Relaxed surfaces of Sn2TaGe2AlO12 (Cmm2)

Miller indices refer to the conventional cell with roughly a = 6.5 Å, b = 6.5 Å, c = 9.0 Å. A slab's termination, or an adsorbate's site, needn't be the most stable one. Unless it was free, the lattice is the bulk crystal's, which may come from another functional.

A (010) slab (4 Al, 8 Ge, 48 O, 8 Sn and 4 Ta atoms), relaxed in r2SCAN:
72
Lattice="6.4484 0 0 0 9.0539 0 0 0 27.3408" pbc="T T F"
O 0 7.544 7.342
O 0 1.631 7.504
O 0 4.441 7.508
Ta 0 6.074 8.442
O 2.023 6.14 8.629
O 4.425 6.14 8.629
O 2.073 0.012 8.748
O 4.376 0.012 8.748
Sn 0 0.054 8.687
O 2.005 2.89 8.664
O 4.443 2.89 8.664
Ge 0 2.971 8.652
Sn 3.224 4.508 8.897
Ge 3.224 1.459 9.01
Al 3.224 7.592 8.99
O 0 4.422 9.899
O 0 7.449 10.006
O 0 1.592 10.105
O 3.224 1.58 10.813
O 3.224 7.456 10.783
O 3.224 4.431 10.898
Sn 0 4.467 11.903
Al 0 7.563 11.865
Ge 0 1.453 11.965
O 1.261 6.088 12.012
O 5.188 6.088 12.012
O 1.195 9.04 12.015
O 5.253 9.04 12.015
Sn 3.224 0.011 12.148
O 1.311 2.904 12.05
O 5.137 2.904 12.05
Ge 3.224 2.958 12.133
Ta 3.224 6.06 12.184
O 3.224 4.435 13.317
O 3.224 1.585 13.406
O 3.224 7.464 13.471
O 0 1.585 13.935
O 0 7.464 13.87
O 0 4.435 14.024
Sn 0 0.011 15.193
Ge 0 2.958 15.208
Ta 0 6.06 15.157
O 1.913 2.904 15.29
O 4.536 2.904 15.29
O 1.964 6.088 15.329
O 4.485 6.088 15.329
O 2.029 9.04 15.325
O 4.42 9.04 15.325
Ge 3.224 1.453 15.376
Sn 3.224 4.467 15.438
Al 3.224 7.563 15.476
O 0 4.431 16.443
O 0 1.58 16.528
O 0 7.456 16.558
O 3.224 1.592 17.236
O 3.224 7.449 17.335
O 3.224 4.422 17.442
Ge 0 1.459 18.331
Sn 0 4.508 18.444
Al 0 7.592 18.351
O 1.151 0.012 18.593
O 5.297 0.012 18.593
Sn 3.224 0.054 18.654
O 1.219 2.89 18.677
O 5.229 2.89 18.677
Ge 3.224 2.971 18.689
O 1.201 6.14 18.712
O 5.247 6.14 18.712
Ta 3.224 6.074 18.899
O 3.224 1.631 19.836
O 3.224 4.441 19.833
O 3.224 7.544 19.999
